Relaxed structures from a DFT study of an N vacancy near the interface of Si3N4 on Si(111)

They can include metastable forms and reference structures, such as a clean host or a free molecule. Learned potentials proposed many of the starting structures, and made any amorphous part.

A periodic cell (H25N82Si172, charge -1), relaxed in r2SCAN:
279
Lattice="11.5491 0 0 0 13.3358 0 -0.9832 0.6514 26.3475" pbc="T T T"
Si 1.637 3.396 0.469
Si 7.466 6.509 0.458
Si 11.178 6.698 0.469
Si 3.654 6.951 0.546
Si 1.825 10.196 0.628
Si 11.266 0.308 0.712
Si 5.304 3.627 0.728
Si 5.735 10.216 0.727
Si 3.539 0.201 0.795
Si 9.351 10.243 0.913
Si 9.389 3.389 0.975
Si 7.574 0.239 1.187
Si 1.682 5.701 1.164
Si 11.353 9.017 1.231
Si 7.513 8.855 1.397
Si 3.717 9.119 1.447
Si 5.471 5.789 1.535
Si 1.615 12.402 1.486
Si 5.536 12.433 1.526
Si 3.509 2.403 1.576
Si 7.291 2.524 1.634
Si 9.363 5.669 1.589
Si 11.357 2.409 1.702
Si 9.487 12.413 1.814
Si 1.694 5.703 3.654
Si 11.348 9.028 3.7
Si 7.473 8.991 3.795
Si 3.656 9.069 3.806
Si 3.572 2.407 3.916
Si 9.374 5.721 3.925
Si 5.531 5.769 3.895
Si 1.653 12.404 3.857
Si 5.52 12.43 3.869
Si 7.411 2.448 3.962
Si 11.326 2.389 4.011
Si 9.455 12.395 4.091
Si 1.709 7.918 4.526
Si 3.583 4.636 4.635
Si 11.338 4.636 4.642
Si 9.423 7.959 4.613
Si 3.6 11.289 4.597
Si 7.442 11.26 4.599
Si 1.687 1.266 4.74
Si 5.503 1.305 4.704
Si 9.351 1.315 4.747
Si 7.435 4.65 4.727
Si 5.54 7.974 4.68
Si 11.359 11.215 4.689
Si 1.698 7.916 6.922
Si 3.601 11.287 6.942
Si -0.252 4.611 7.008
Si 3.589 4.611 7.02
Si 9.385 7.946 6.975
Si 5.518 7.967 7.03
Si -0.224 11.276 7.024
Si 7.416 11.287 6.969
Si 1.681 1.278 7.083
Si 5.513 1.301 7.051
Si 9.342 1.292 7.093
Si 7.445 4.632 7.065
Si -0.234 6.828 7.748
Si 1.699 10.151 7.712
Si 9.354 10.181 7.699
Si 1.653 3.514 7.848
Si 3.604 6.817 7.801
Si 7.438 6.855 7.796
Si 5.5 10.197 7.799
Si -0.261 13.52 7.838
Si 3.612 13.479 7.795
Si 5.529 3.523 7.864
Si 9.358 3.506 7.866
Si 7.402 13.5 7.858
Si 1.682 10.181 10.033
Si 9.337 10.181 10.017
Si -0.247 6.81 10.092
Si 7.405 6.835 10.143
Si 3.618 13.467 10.127
Si 1.627 3.514 10.225
Si 9.328 3.477 10.243
Si 3.613 6.784 10.168
Si 5.483 10.194 10.161
Si 7.377 13.492 10.249
Si -0.269 13.555 10.205
Si 5.551 3.517 10.251
Si -0.268 9.072 10.683
Si 3.594 2.361 10.836
Si 3.546 9.023 10.83
Si 7.433 9.072 10.833
Si 9.339 5.737 10.873
Si 1.678 12.399 10.87
Si 9.349 12.373 10.853
Si 1.664 5.749 11.002
Si -0.303 2.44 11.127
Si 5.535 5.732 11.116
Si 5.454 12.366 11.117
Si 7.42 2.351 11.171
Si -0.315 9.07 12.962
Si 3.568 2.35 13.132
Si 3.439 9.036 13.137
Si 7.375 9.087 13.148
Si 9.321 5.794 13.193
Si 9.33 12.353 13.166
Si 1.633 12.46 13.203
Si 1.734 5.786 13.388
Si -0.354 2.556 13.567
Si 5.568 5.747 13.568
Si 5.36 12.312 13.559
Si 7.41 2.302 13.654
Si -0.256 11.249 13.82
Si 9.334 8.039 13.863
Si 1.621 1.376 14.035
Si 1.482 8.041 14.039
Si 5.407 8.114 13.999
Si 7.418 11.252 14.015
Si 3.615 4.485 14.081
Si -0.294 5.015 14.209
Si 3.337 11.114 14.155
Si 9.449 1.057 14.29
Si 5.257 1.2 14.364
Si 7.6 4.65 14.356
H 7.625 11.076 15.483
N 9.644 8.204 15.577
N 5.384 8.795 15.592
N 0.042 11.185 15.551
N 1.906 1.484 15.737
N 3.512 3.894 15.684
N 0.987 8.397 15.747
H 6.947 2.173 15.819
N -0.584 5.84 15.823
N 2.931 10.44 15.78
N 9.703 13.542 15.831
N 8.061 4.786 16.048
H 9.341 9.097 15.956
N 4.719 1.223 16.089
H 6.18 8.531 16.169
Si 3.298 2.26 16.319
Si -0.462 7.588 16.31
Si 1.241 10.082 16.257
H 1.468 0.798 16.375
Si 4.253 9.598 16.612
Si 10.858 12.362 16.591
H -0.328 3.151 16.706
Si 9.687 4.979 16.659
N 7.065 2.252 16.828
N 10.244 3.358 16.878
Si 8.674 13.335 17.22
Si 7.058 3.94 17.287
Si 3.993 4.424 17.275
Si 5.868 1.148 17.434
N 6.949 13.014 17.369
N 5.597 4.659 17.516
H 3.2 7.614 17.467
H 8.17 7.864 17.548
N 0.573 13.074 17.546
H 3.343 12.392 17.584
H 1.945 5.411 17.67
N 3.659 8.477 17.748
N 5.127 10.617 17.677
N 9.602 11.888 17.667
N 3.228 2.913 17.887
N 0.87 10.366 17.908
N 2.885 5.553 18.026
N 10.821 8.111 18.033
H 0.191 0.512 18.09
N 9.538 5.783 18.174
Si 6.485 11.544 18.164
Si 9.602 2.694 18.316
N 9.296 1.027 18.435
Si 9.259 7.416 18.411
N 3.029 12.1 18.507
N 7.748 10.41 18.574
Si 1.333 11.921 18.635
N 8.128 3.6 18.66
H 10.079 5.361 18.923
N 5.047 1.427 19.047
Si 0.056 9.334 19.018
Si 4.28 11.123 19.146
H 0.201 3.285 19.221
Si 9.199 11.202 19.159
Si 4.429 8.341 19.263
N 6.124 8.11 19.369
Si 3.725 2.59 19.453
N -0.671 2.849 19.483
N 5.659 12.068 19.599
H 7.255 1.084 19.69
Si 3.022 5.603 19.742
Si 7.323 9.263 19.704
Si 8.626 0.666 19.958
N 8.458 7.771 20.007
N 10.241 10.055 19.98
N 3.686 7.123 20.144
H 2.052 1.117 20.158
Si 7.763 4.174 20.195
N 4.105 9.753 20.211
N 0.898 11.986 20.218
N 4.003 4.189 20.286
N 6.583 5.42 20.296
N 1.179 9.059 20.308
N 8.544 12.328 20.345
Si 5.202 13.557 20.296
N 2.485 1.974 20.517
N 1.488 6.155 20.528
Si 6.821 7.015 20.47
Si 2.173 7.758 20.803
H 9.072 7.883 20.822
N 9.262 4.509 20.952
Si 10.328 3.112 21.061
N 9.078 1.794 21.182
N 6.709 3.247 21.224
Si 5.461 4.437 21.221
N 7.198 9.952 21.243
Si 1.329 10.764 21.227
N 6.24 0.704 21.661
N 0.378 3.905 21.781
Si 10.302 10.052 21.756
Si 7.824 11.524 21.768
Si 3.591 12.632 21.848
Si 7.469 1.924 21.948
Si 0.705 5.565 21.915
Si 3.775 9.69 21.968
N 2.838 11.093 22.027
N 6.525 7.371 22.147
Si 2.204 1.966 22.232
N 2.744 8.331 22.36
Si 9.455 5.023 22.528
Si 6.589 8.99 22.547
N 0.248 10.423 22.493
N -0.793 6.159 22.577
N 9.216 11.104 22.586
N 9.682 8.651 22.745
N 2.744 13.757 22.769
N 5.196 5.045 22.875
Si 5.546 13.055 22.872
H 2.707 5.559 23.014
N 5.094 9.666 23.035
N 0.712 1.873 23.19
N 6.788 11.948 23.176
N 3.408 2.774 23.317
N 9.988 3.542 23.346
N 8.091 5.519 23.327
N 1.781 5.912 23.256
Si 6.492 6.132 23.384
Si 0.148 3.474 23.452
N 7.797 1.924 23.64
Si 10.544 7.456 23.666
Si 2.034 7.575 23.751
Si 8.961 9.865 23.766
Si 4.437 3.947 24.042
Si 3.435 1.177 24.127
N 7.329 9.481 24.075
Si 0.249 9.945 24.141
Si 6.043 10.668 24.096
N 0.478 8.2 24.151
N 5.082 0.66 24.289
Si 9.143 2.636 24.554
Si 6.429 1.679 24.664
Si 0.648 1.701 24.899
N 5.699 3.16 24.93
N 10.223 10.145 24.895
H 2.042 11.279 24.94
Si 8.394 5.712 25.005
H 3.982 7.938 24.964
N 0.658 3.486 25.141
N 9.717 6.883 25.143
H 6.388 3.856 25.205
N 6.765 6.449 25.162
N 3.013 7.709 25.159
N 1.177 10.849 25.242
H 10.166 11.097 25.241
N 10.398 1.444 25.329
H 5.049 12.27 25.275
N 2.219 1.019 25.41
N 3.865 4.74 25.434
H 3.191 5.492 25.376
N 5.147 11.258 25.405
N 8.604 4.037 25.573
H 7.782 13.506 25.613
H 8.168 11.291 25.829
N 7.284 0.993 25.943

A periodic cell (H25N82Si172, net moment 1 μB), relaxed in r2SCAN:
279
Lattice="11.5491 0 0 0 13.3358 0 -0.9832 0.6514 26.3475" pbc="T T T"
Si 1.608 3.372 0.49
Si 7.425 6.5 0.462
Si 11.146 6.684 0.48
Si 3.616 6.919 0.585
Si 11.205 0.293 0.716
Si 5.283 3.602 0.715
Si 1.787 10.174 0.679
Si 5.69 10.201 0.714
Si 3.481 0.173 0.765
Si 9.324 10.229 0.94
Si 9.364 3.355 0.951
Si 7.475 0.165 1.149
Si 1.643 5.677 1.176
Si 11.321 8.992 1.292
Si 7.476 8.846 1.387
Si 5.444 5.76 1.543
Si 3.69 9.095 1.467
Si 1.563 12.389 1.494
Si 3.489 2.373 1.558
Si 7.275 2.468 1.588
Si 9.324 5.641 1.57
Si 5.453 12.395 1.556
Si 11.331 2.393 1.704
Si 9.425 12.415 1.806
Si 1.671 5.688 3.662
Si 11.324 9.014 3.734
Si 7.446 8.981 3.792
Si 3.637 9.055 3.825
Si 3.556 2.39 3.907
Si 7.392 2.422 3.931
Si 9.354 5.703 3.915
Si 5.513 5.751 3.9
Si 1.625 12.398 3.868
Si 5.477 12.408 3.896
Si 11.304 2.379 4.017
Si 9.422 12.392 4.088
Si 1.695 7.9 4.533
Si 3.568 4.62 4.627
Si 11.32 4.626 4.638
Si 9.397 7.943 4.609
Si 7.419 11.245 4.597
Si 3.567 11.271 4.613
Si 1.672 1.258 4.737
Si 5.488 1.29 4.698
Si 9.332 1.307 4.742
Si 7.422 4.624 4.705
Si 5.527 7.956 4.679
Si 11.33 11.211 4.688
Si 1.698 7.911 6.928
Si -0.254 4.616 7.005
Si 3.591 4.606 7.015
Si 7.447 4.624 7.049
Si 9.38 7.943 6.977
Si 5.52 7.96 7.031
Si -0.232 11.276 7.027
Si 3.59 11.279 6.956
Si 7.415 11.281 6.973
Si 1.679 1.279 7.083
Si 5.515 1.298 7.051
Si 9.34 1.29 7.091
Si -0.233 6.833 7.747
Si 1.693 10.144 7.714
Si 9.355 10.177 7.708
Si 1.654 3.519 7.835
Si 5.535 3.522 7.849
Si 3.609 6.813 7.797
Si 7.443 6.846 7.789
Si 5.501 10.189 7.794
Si -0.26 13.519 7.832
Si 3.613 13.477 7.785
Si 9.365 3.507 7.851
Si 7.409 13.493 7.853
Si 1.694 10.183 10.038
Si 9.355 10.187 10.035
Si -0.228 6.83 10.097
Si 7.427 6.84 10.141
Si 3.631 13.473 10.119
Si 1.643 3.534 10.211
Si 5.572 3.528 10.237
Si 9.352 3.491 10.227
Si 3.636 6.794 10.17
Si 5.501 10.195 10.158
Si 7.404 13.492 10.247
Si -0.252 13.561 10.206
Si -0.247 9.086 10.716
Si 3.609 2.374 10.796
Si 3.565 9.033 10.838
Si 7.451 9.075 10.84
Si 9.367 5.747 10.867
Si 1.695 12.4 10.864
Si 9.377 12.378 10.876
Si 1.686 5.768 10.996
Si 7.453 2.362 11.134
Si -0.278 2.453 11.107
Si 5.562 5.739 11.111
Si 5.476 12.37 11.094
Si -0.271 9.103 13.007
Si 3.59 2.386 13.085
Si 9.377 5.822 13.19
Si 3.487 9.066 13.157
Si 7.41 9.102 13.163
Si 9.385 12.361 13.202
Si 1.671 12.462 13.202
Si 1.779 5.831 13.386
Si -0.3 2.583 13.547
Si 5.405 12.341 13.529
Si 7.476 2.334 13.6
Si 5.615 5.764 13.567
Si 9.376 8.06 13.879
Si -0.201 11.274 13.899
Si 1.66 1.376 14
Si 5.446 8.129 14.025
Si 7.453 11.273 14.021
Si 3.649 4.514 14.054
Si 1.536 8.085 14.078
Si -0.236 5.047 14.211
Si 3.391 11.15 14.171
Si 9.53 1.08 14.292
Si 5.316 1.256 14.253
Si 7.663 4.672 14.336
H 7.631 11.088 15.497
N 9.688 8.222 15.607
N 5.406 8.781 15.645
N 1.935 1.465 15.719
H 7.237 2.122 15.737
N 3.512 3.912 15.66
N 0.134 11.25 15.654
N -0.516 5.871 15.849
N 1.044 8.455 15.815
N 2.997 10.5 15.834
N 9.822 13.614 15.888
N 4.766 1.285 15.987
N 8.152 4.775 16.04
H 9.394 9.126 15.968
H 6.188 8.482 16.224
Si 3.317 2.277 16.266
Si -0.41 7.622 16.319
Si 1.326 10.135 16.334
H 1.537 0.776 16.356
Si 4.292 9.617 16.643
H -0.251 3.142 16.726
Si 9.765 4.994 16.674
Si -0.61 12.419 16.683
N 7.226 2.205 16.755
N 10.351 3.392 16.982
Si 7.147 3.905 17.236
Si 4.04 4.404 17.24
Si 8.72 13.38 17.204
Si 5.922 1.192 17.255
N 6.994 13.02 17.327
N 5.657 4.552 17.469
H 3.225 7.663 17.506
H 8.194 7.872 17.548
H 2.03 5.465 17.62
H 3.507 12.473 17.571
N 5.179 10.615 17.743
N 9.631 11.92 17.68
N 3.65 8.54 17.799
N 0.61 13.06 17.792
N 3.241 2.894 17.853
N 2.963 5.552 18.011
N 10.848 8.166 18.064
N 1.007 10.418 18.05
Si 6.557 11.532 18.117
H 0.339 0.604 18.223
N 9.583 5.803 18.191
Si 9.672 2.708 18.38
Si 9.287 7.432 18.407
N 9.323 1.03 18.486
N 3.209 12.242 18.515
N 7.798 10.388 18.572
N 8.172 3.58 18.653
Si 1.558 11.953 18.74
N 5.171 1.51 18.889
H 10.133 5.401 18.944
Si 0.098 9.345 19.056
Si 9.226 11.199 19.137
Si 4.392 11.202 19.214
Si 4.425 8.401 19.305
Si 3.775 2.585 19.401
H 0.202 3.276 19.374
N 6.114 8.115 19.38
H 7.363 0.981 19.495
N -0.641 2.767 19.608
N 5.798 12.141 19.605
Si 3.067 5.59 19.723
Si 7.335 9.237 19.692
Si 5.992 13.795 19.918
Si 8.821 0.599 20.022
H 2.026 1.181 20.012
N 8.473 7.778 20
N 10.342 10.174 20.014
N 3.699 7.135 20.138
Si 7.787 4.185 20.168
N 4.043 4.17 20.253
N 6.593 5.415 20.271
N 4.115 9.835 20.291
N 8.551 12.305 20.345
N 1.18 9.003 20.386
N 2.552 1.923 20.47
N 1.521 6.102 20.538
Si 6.819 7.009 20.476
N 1.644 11.95 20.487
Si 2.196 7.679 20.841
H 9.071 7.886 20.828
N 9.276 4.501 20.941
N 9.048 1.75 21.221
Si 10.321 3.099 21.181
N 6.747 3.243 21.201
Si 5.483 4.422 21.21
N 7.2 9.901 21.233
Si 1.386 10.49 21.411
N 6.236 0.756 21.555
Si 7.732 11.485 21.744
Si 2.955 12.424 21.737
N 0.419 3.889 21.814
Si 10.222 10.097 21.799
Si 0.697 5.554 21.93
Si 7.465 1.94 21.991
Si 3.78 9.598 22.072
Si 2.085 1.984 22.174
N 6.537 7.333 22.154
N 2.754 8.216 22.385
N 2.746 10.866 22.438
Si 9.421 5.045 22.514
N -0.824 6.175 22.545
N 0.15 10.459 22.529
Si 5.28 13.022 22.487
Si 6.616 8.946 22.578
N 9.124 11.159 22.617
N 2.496 13.7 22.696
N 9.622 8.687 22.76
N 5.189 4.974 22.865
N 6.499 11.912 22.941
N 5.098 9.529 23.087
N 0.6 1.861 23.168
H 2.622 5.47 23.151
N 3.303 2.715 23.254
N 9.95 3.496 23.256
N 8.066 5.495 23.329
N 1.704 5.881 23.312
Si 6.461 6.089 23.404
Si 0.128 3.48 23.487
N 7.747 1.848 23.658
Si 10.501 7.465 23.663
Si 1.994 7.534 23.797
Si 8.927 9.912 23.813
Si 3.281 1.092 24.031
Si 4.387 3.847 24.007
N 4.909 13.852 23.98
N 0.443 8.21 24.119
N 7.303 9.551 24.088
Si 5.954 10.669 24.068
Si 0.215 9.948 24.191
Si 9.105 2.608 24.531
Si 6.298 1.445 24.553
Si 0.555 1.655 24.884
N 5.563 2.92 24.859
N 10.195 10.156 24.912
Si 8.366 5.694 25.02
H 3.916 8.012 24.992
H 2.073 11.143 25.01
N 9.691 6.875 25.129
N 0.598 3.449 25.152
H 6.245 3.57 25.248
N 6.735 6.437 25.152
N 2.982 7.663 25.186
H 4.928 12.257 25.211
N 10.319 1.418 25.308
H 3.438 5.602 25.32
N 1.15 10.83 25.283
N 2.137 0.962 25.363
N 3.9 4.703 25.393
H 10.147 11.066 25.355
N 5.061 11.257 25.367
N 8.588 4 25.535
H 7.634 13.26 25.608
N 7.014 0.687 25.85
H 8.16 11.266 25.843

A periodic cell (H25N82Si172, net moment 1 μB), relaxed in r2SCAN:
279
Lattice="11.5491 0 0 0 13.3358 0 -0.9832 0.6514 26.3475" pbc="T T T"
Si 7.497 6.479 0.448
Si 1.645 3.347 0.471
Si 11.219 6.687 0.463
Si 3.694 6.98 0.579
Si 1.822 10.197 0.638
Si 3.52 0.159 0.718
Si 11.212 0.277 0.682
Si 5.328 3.623 0.731
Si 5.748 10.201 0.728
Si 9.434 3.344 0.88
Si 9.357 10.222 0.917
Si 1.721 5.679 1.139
Si 7.538 0.2 1.168
Si 11.366 9.003 1.249
Si 7.523 8.83 1.388
Si 3.536 2.359 1.531
Si 9.399 5.628 1.544
Si 5.5 5.782 1.542
Si 3.72 9.134 1.478
Si 1.593 12.401 1.469
Si 5.507 12.409 1.525
Si 7.328 2.505 1.589
Si 11.369 2.375 1.682
Si 9.459 12.397 1.812
Si 1.722 5.69 3.635
Si 11.364 9.016 3.705
Si 7.486 8.975 3.787
Si 3.667 9.07 3.827
Si 1.655 12.401 3.846
Si 3.592 2.382 3.881
Si 7.44 2.436 3.928
Si 9.4 5.692 3.892
Si 5.556 5.76 3.897
Si 5.518 12.415 3.867
Si 11.334 2.372 3.995
Si 9.458 12.385 4.088
Si 1.727 7.902 4.525
Si 3.606 4.614 4.613
Si 11.364 4.622 4.623
Si 9.438 7.936 4.592
Si 7.448 11.245 4.591
Si 3.6 11.288 4.606
Si 1.702 1.259 4.726
Si 5.526 1.296 4.681
Si 9.364 1.304 4.743
Si 7.462 4.634 4.709
Si 5.556 7.964 4.682
Si 11.366 11.208 4.681
Si 1.718 7.907 6.922
Si 3.611 11.285 6.949
Si 5.536 1.295 7.034
Si -0.23 4.607 6.995
Si 3.61 4.599 7.004
Si 9.406 7.935 6.96
Si 5.539 7.96 7.032
Si -0.21 11.271 7.018
Si 7.431 11.278 6.964
Si 1.698 1.275 7.073
Si 9.36 1.286 7.09
Si 7.47 4.623 7.05
Si -0.215 6.823 7.745
Si 1.711 10.144 7.71
Si 9.372 10.171 7.692
Si 1.672 3.512 7.838
Si 5.552 3.515 7.847
Si 3.625 6.805 7.795
Si 7.464 6.846 7.787
Si 5.515 10.191 7.795
Si -0.242 13.516 7.833
Si 3.631 13.479 7.786
Si 9.382 3.502 7.856
Si 7.422 13.492 7.851
Si 1.699 10.179 10.033
Si 9.36 10.179 10.016
Si -0.224 6.815 10.094
Si 7.438 6.833 10.136
Si 3.638 13.469 10.12
Si 1.646 3.521 10.217
Si 5.575 3.514 10.235
Si 9.351 3.481 10.234
Si 3.639 6.779 10.167
Si 5.504 10.192 10.158
Si 7.402 13.488 10.245
Si -0.248 13.555 10.203
Si -0.247 9.076 10.701
Si 3.612 2.364 10.818
Si 3.565 9.02 10.823
Si 7.455 9.07 10.832
Si 9.37 5.737 10.879
Si 1.699 12.398 10.867
Si 9.374 12.37 10.859
Si 1.685 5.756 11.003
Si -0.282 2.446 11.118
Si 5.572 5.726 11.102
Si 5.476 12.366 11.107
Si 7.445 2.351 11.156
Si -0.289 9.088 12.989
Si 3.585 2.37 13.111
Si 3.467 9.036 13.132
Si 9.37 5.8 13.204
Si 7.399 9.089 13.15
Si 9.36 12.354 13.178
Si 1.66 12.464 13.204
Si 1.76 5.807 13.393
Si 5.387 12.323 13.548
Si 7.442 2.308 13.637
Si -0.328 2.566 13.562
Si 5.628 5.739 13.551
Si 9.359 8.043 13.872
Si -0.224 11.269 13.86
Si 1.644 1.384 14.024
Si 3.655 4.513 14.047
Si 5.433 8.094 13.98
Si 7.44 11.255 14.015
Si 1.51 8.063 14.062
Si 3.368 11.118 14.146
Si -0.254 5.023 14.239
Si 9.482 1.068 14.284
Si 5.279 1.222 14.326
Si 7.67 4.636 14.366
H 7.639 11.072 15.484
N 9.667 8.197 15.593
N 5.377 8.712 15.598
N 0.088 11.236 15.604
N 1.917 1.522 15.731
N 3.551 3.939 15.654
H 7.003 2.121 15.813
N 1.007 8.428 15.784
N 2.96 10.443 15.78
N -0.538 5.835 15.873
N 9.748 13.599 15.857
N 4.728 1.255 16.046
H 9.364 9.093 15.966
N 8.171 4.703 16.062
H 6.149 8.411 16.189
Si 3.319 2.308 16.282
Si -0.437 7.595 16.323
Si 1.278 10.113 16.291
H 1.472 0.875 16.39
Si 4.27 9.564 16.592
Si 10.872 12.403 16.635
Si 9.767 4.952 16.74
N 7.109 2.195 16.826
H -0.215 3.12 16.858
N 10.403 3.391 17.148
Si 4.042 4.459 17.248
Si 8.663 13.38 17.197
Si 7.118 3.889 17.272
N 6.946 12.997 17.325
Si 5.848 1.134 17.396
H 3.397 12.287 17.363
N 5.661 4.625 17.487
H 3.194 7.619 17.495
H 8.181 7.86 17.542
H 2.007 5.447 17.638
N 5.169 10.571 17.649
N 9.585 11.912 17.655
N 0.547 13.098 17.681
N 3.24 2.974 17.839
N 3.637 8.498 17.761
N 2.937 5.602 18.017
N 0.928 10.417 17.978
N 10.83 8.144 18.05
Si 6.504 11.528 18.124
H 0.158 0.534 18.22
N 9.551 5.796 18.228
N 3.125 12.131 18.327
Si 9.265 7.431 18.416
N 9.258 1.01 18.486
Si 9.653 2.661 18.484
N 7.762 10.38 18.55
Si 1.471 11.972 18.631
N 8.149 3.57 18.682
N 4.978 1.411 18.981
H 10.067 5.392 19.003
Si 0.074 9.352 19.024
Si 4.306 11.125 19.079
Si 9.184 11.206 19.13
Si 4.414 8.379 19.271
Si 3.704 2.628 19.401
N 6.104 8.111 19.369
H 7.075 0.968 19.57
N 5.665 12.064 19.556
H 0.047 3.286 19.739
Si 3.036 5.634 19.74
Si 7.305 9.253 19.685
N -0.726 2.638 19.836
Si 8.428 0.587 19.904
H 1.856 1.347 20.026
N 8.455 7.788 20.003
N 10.319 10.162 19.979
Si 7.691 4.173 20.174
N 3.692 7.159 20.16
N 4.082 9.814 20.207
Si 5.049 13.516 20.202
N 3.991 4.221 20.267
N 6.551 5.434 20.291
N 1.18 9.069 20.339
N 1.493 12.064 20.349
N 8.476 12.277 20.328
N 2.437 2.077 20.43
Si 6.808 7.022 20.473
N 1.532 6.156 20.609
Si 2.198 7.767 20.85
H 9.052 7.91 20.832
N 9.191 4.428 20.962
N 8.771 1.609 21.218
N 6.612 3.238 21.17
Si 5.415 4.459 21.222
N 7.167 9.913 21.229
Si 9.913 2.851 21.265
Si 1.408 10.63 21.321
Si 2.977 12.669 21.397
N 5.965 0.736 21.593
Si 7.764 11.479 21.739
Si 10.288 10.064 21.753
Si 7.213 1.878 21.938
Si 3.805 9.759 21.985
N 1.029 3.862 22.088
Si 0.973 5.531 22.092
Si 2.073 2.252 22.168
N 6.541 7.343 22.158
N 2.838 11.107 22.198
N 2.757 8.419 22.364
Si 9.507 5.026 22.478
N 0.211 10.482 22.494
N 2.687 13.861 22.547
N -0.647 6.021 22.645
Si 6.583 8.96 22.555
N 9.159 11.07 22.572
N 9.72 8.607 22.716
Si 5.341 13.027 22.763
N 5.22 5.012 22.899
N 5.103 9.634 23.049
N 10.022 3.369 23.087
N 6.649 11.962 23.054
N 0.619 1.747 23.184
H 2.899 5.713 23.218
N 3.365 2.779 23.338
N 8.169 5.535 23.301
N 1.958 6.059 23.404
Si 6.53 6.094 23.39
Si 0.208 3.383 23.482
N 7.667 1.892 23.603
Si 10.618 7.418 23.656
Si 2.119 7.71 23.811
Si 8.963 9.817 23.75
Si 3.306 1.137 23.989
Si 4.416 3.918 24.067
N 0.51 8.245 24.13
N 7.33 9.491 24.063
Si 6.034 10.672 24.081
Si 0.233 9.977 24.151
N 4.943 13.905 24.21
Si 9.099 2.536 24.453
Si 6.314 1.561 24.642
Si 0.554 1.572 24.869
N 10.204 10.13 24.877
H 1.997 11.345 24.934
N 5.622 3.054 24.958
Si 8.456 5.696 24.989
N 6.82 6.413 25.149
N 9.774 6.872 25.127
H 3.99 8.317 25.055
N 0.571 3.383 25.168
H 6.348 3.716 25.227
N 3.086 7.884 25.211
N 1.154 10.88 25.246
H 4.976 12.242 25.237
N 2.149 0.913 25.331
N 10.294 1.353 25.269
H 10.113 11.068 25.251
N 3.917 4.78 25.444
H 3.324 5.595 25.382
N 5.156 11.246 25.401
N 8.685 3.982 25.457
H 7.686 13.365 25.588
H 8.176 11.271 25.831
N 7.175 0.851 25.892
